Relaxed structures: Fm-3m KI(110) on P63/mmc SrCuAs(10-12)

4 cells of KI(110) on 3 of SrCuAs(10-12), with [1-11] along [4-2-2-3]; the film is strained by +4.8% and −1.8% in the plane and −1.6% along its normal. The learned potential PET-MAD placed the film on the substrate, for up to three pairs of terminations. DFT then relaxed up to 6 Å on each side of the interface, with the rest of the substrate held and the rest of the film rigid, and the same atoms of each slab alone.

The interface (48 As, 48 Cu, 32 I, 32 K and 48 Sr atoms), relaxed in r2SCAN+rVV10:
208
Lattice="4.242 11.2447 0 -12.7259 0 0 0 0 53.76" pbc="T T F"
As -8.484 8.104 6.903
As -4.242 8.104 6.903
As 0 8.104 6.903
Cu -10.609 2.64 7.086
Cu -6.367 2.64 7.086
Cu -2.125 2.64 7.086
Sr -6.365 5.862 7.125
Sr -2.123 5.862 7.125
Sr 2.119 5.862 7.125
Sr -8.49 11.199 7.308
Sr -4.248 11.199 7.308
Sr -0.006 11.199 7.308
As -8.49 3.276 7.626
As -4.248 3.276 7.626
As -0.006 3.276 7.626
Cu -6.364 8.893 7.712
Cu -2.122 8.893 7.712
Cu 2.12 8.893 7.712
Cu -8.485 4.893 9.507
Cu -4.243 4.893 9.507
Cu 0 4.893 9.507
As -6.363 10.558 9.559
As -2.121 10.558 9.559
As 2.121 10.558 9.559
Sr -8.485 8.094 10.036
Sr -4.244 8.094 10.036
Sr -0.002 8.094 10.036
Sr -10.608 2.48 10.097
Sr -6.366 2.48 10.097
Sr -2.124 2.48 10.097
Cu -8.485 0.075 10.488
Cu -4.243 0.075 10.488
Cu -0.001 0.075 10.488
As -6.365 5.656 10.454
As -2.123 5.656 10.454
As 2.119 5.656 10.454
As -8.484 1.654 12.334
As -4.242 1.654 12.334
As 0 1.654 12.334
Cu -6.363 7.276 12.334
Cu -2.121 7.276 12.334
Cu 2.121 7.276 12.334
Sr -8.484 4.865 12.797
Sr -4.242 4.865 12.797
Sr 0 4.865 12.797
Sr -6.363 10.488 12.797
Sr -2.121 10.488 12.797
Sr 2.121 10.488 12.797
Cu -10.605 2.454 13.261
Cu -6.363 2.454 13.261
Cu -2.121 2.454 13.261
As -8.484 8.076 13.261
As -4.242 8.076 13.261
As 0 8.076 13.261
As -10.605 4.054 15.115
As -6.363 4.054 15.115
As -2.121 4.054 15.115
Cu -8.484 9.677 15.115
Cu -4.242 9.677 15.115
Cu 0 9.677 15.115
Sr -8.484 1.643 15.578
Sr -4.242 1.643 15.578
Sr 0 1.643 15.578
Sr -6.363 7.266 15.578
Sr -2.121 7.266 15.578
Sr 2.121 7.266 15.578
Cu -8.484 4.854 16.042
Cu -4.242 4.854 16.042
Cu 0 4.854 16.042
As -6.363 10.477 16.042
As -2.121 10.477 16.042
As 2.121 10.477 16.042
Cu -10.605 0.832 17.896
Cu -6.363 0.832 17.896
Cu -2.121 0.832 17.896
As -8.484 6.455 17.896
As -4.242 6.455 17.896
As 0 6.455 17.896
Sr -10.605 4.043 18.359
Sr -6.363 4.043 18.359
Sr -2.121 4.043 18.359
Sr -8.484 9.666 18.359
Sr -4.242 9.666 18.359
Sr 0 9.666 18.359
As -8.484 1.632 18.823
As -4.242 1.632 18.823
As 0 1.632 18.823
Cu -6.363 7.255 18.823
Cu -2.121 7.255 18.823
Cu 2.121 7.255 18.823
Cu -8.484 3.233 20.677
Cu -4.242 3.233 20.677
Cu 0 3.233 20.677
As -6.363 8.855 20.677
As -2.121 8.855 20.677
As 2.121 8.855 20.677
Sr -10.605 0.822 21.14
Sr -6.363 0.822 21.14
Sr -2.121 0.822 21.14
Sr -8.484 6.444 21.14
Sr -4.242 6.444 21.14
Sr 0 6.444 21.14
As -10.605 4.033 21.604
As -6.363 4.033 21.604
As -2.121 4.033 21.604
Cu -8.484 9.655 21.604
Cu -4.242 9.655 21.604
Cu 0 9.655 21.604
Cu -2.124 5.602 23.447
As -8.476 0.035 23.484
As -4.249 0.032 23.473
As 0.008 0.036 23.453
Cu -10.602 5.593 23.458
Cu -6.37 5.602 23.451
Sr -8.486 3.2 23.892
Sr -4.242 3.209 23.857
Sr 0.019 3.199 23.898
Sr -6.358 8.829 23.937
Sr -2.125 8.826 23.904
Sr 2.114 8.825 23.899
Cu -10.584 0.782 24.443
Cu -2.137 0.792 24.391
As -8.495 6.364 24.38
As -4.254 6.377 24.377
As 0.009 6.355 24.367
Cu -6.354 0.78 24.452
As -2.072 2.45 26.207
Cu -8.49 8.035 26.21
Cu 0.004 8.004 26.188
As -6.356 2.432 26.347
Cu -4.271 7.996 26.27
As -10.617 2.373 26.36
Sr -2.105 5.668 26.577
Sr -6.399 5.759 26.612
Sr -8.5 11.126 26.65
Sr 2.1 5.721 26.686
Cu -4.195 2.983 26.875
Sr -4.221 11.036 26.861
Sr 0.016 11.081 26.88
Cu -8.489 2.971 27.003
As -2.105 8.804 26.976
As 2.108 8.863 26.977
Cu -0.002 3.022 27.12
As -6.405 8.864 27.09
I -0.088 4.742 29.305
I -8.472 5.364 29.266
K -5.944 3.004 29.775
K -10.344 2.147 29.851
K 3.138 9.072 29.947
K -1.773 7.949 30
I -3.421 0.746 30.052
I -3.851 10.81 30.183
I -3.813 5.684 32.039
K -1.665 2.896 32.117
K -5.735 8.609 32.097
I -12.19 0.105 32.192
K -10.062 5.572 32.387
I 0.656 8.341 32.405
K -5.712 0.006 32.506
I -7.951 2.883 32.557
K -10.047 1.451 34.73
I -3.684 1.451 34.73
K -5.805 4.263 34.73
I 0.558 4.263 34.73
I -7.926 7.074 34.73
K -1.563 7.074 34.73
I -3.684 9.885 34.73
K 2.679 9.885 34.73
I -12.168 0.046 37.172
K -5.805 0.046 37.172
I -7.926 2.857 37.172
K -1.563 2.857 37.172
K -10.047 5.668 37.172
I -3.684 5.668 37.172
K -5.805 8.479 37.172
I 0.558 8.479 37.172
K -10.047 1.451 39.613
I -3.684 1.451 39.613
K -5.805 4.263 39.613
I 0.558 4.263 39.613
I -7.926 7.074 39.613
K -1.563 7.074 39.613
I -3.684 9.885 39.613
K 2.679 9.885 39.613
I -12.168 0.046 42.054
K -5.805 0.046 42.054
I -7.926 2.857 42.054
K -1.563 2.857 42.054
K -10.047 5.668 42.054
I -3.684 5.668 42.054
K -5.805 8.479 42.054
I 0.558 8.479 42.054
K -10.04 1.452 44.54
I -3.682 1.451 44.493
K -5.798 4.263 44.54
I 0.56 4.262 44.493
I -7.924 7.074 44.493
K -1.556 7.074 44.54
I -3.682 9.885 44.493
K 2.686 9.886 44.54
K -5.798 0.038 46.792
K -1.556 2.85 46.792
K -10.04 5.661 46.792
K -5.798 8.472 46.792
I -12.156 0.045 46.908
I -7.914 2.856 46.908
I -3.672 5.668 46.908
I 0.57 8.479 46.908

The strained slab of Fm-3m KI(110) alone (32 I and 32 K atoms), relaxed in r2SCAN+rVV10:
64
Lattice="4.242 11.2447 0 -12.7259 0 0 0 0 30.24" pbc="T T F"
I -3.667 1.456 6.608
I 0.573 4.275 6.606
I -7.906 7.076 6.609
I -3.671 9.896 6.602
K -10.035 1.462 6.718
K -5.787 4.259 6.721
K -1.548 7.078 6.717
K 2.7 9.883 6.719
K -5.794 0.048 8.972
I -12.16 0.06 9.024
I -7.916 2.867 9.028
K -1.556 2.87 8.974
K -10.034 5.671 8.974
I -3.675 5.683 9.023
K -5.796 8.491 8.973
I 0.567 8.487 9.022
K -10.044 1.468 11.46
I -3.681 1.468 11.46
K -5.802 4.279 11.46
I 0.561 4.279 11.46
I -7.923 7.09 11.46
K -1.56 7.09 11.46
I -3.681 9.901 11.46
K 2.682 9.901 11.46
I -12.165 0.062 13.901
K -5.802 0.062 13.901
I -7.923 2.873 13.901
K -1.56 2.873 13.901
K -10.044 5.684 13.901
I -3.681 5.684 13.901
K -5.802 8.495 13.901
I 0.561 8.495 13.901
K -10.044 1.468 16.342
I -3.681 1.468 16.342
K -5.802 4.279 16.342
I 0.561 4.279 16.342
I -7.923 7.09 16.342
K -1.56 7.09 16.342
I -3.681 9.901 16.342
K 2.682 9.901 16.342
I -12.165 0.062 18.783
K -5.802 0.062 18.783
I -7.923 2.873 18.783
K -1.56 2.873 18.783
K -10.044 5.684 18.783
I -3.681 5.684 18.783
K -5.802 8.495 18.783
I 0.561 8.495 18.783
I -3.68 1.468 21.222
I 0.562 4.279 21.222
I -7.921 7.09 21.222
I -3.68 9.901 21.222
K -10.037 1.468 21.27
K -5.795 4.279 21.27
K -1.553 7.091 21.27
K 2.689 9.902 21.27
K -5.795 0.055 23.521
K -1.553 2.866 23.521
K -10.037 5.677 23.521
K -5.795 8.488 23.521
I -12.154 0.061 23.638
I -7.912 2.873 23.638
I -3.67 5.684 23.638
I 0.572 8.495 23.638
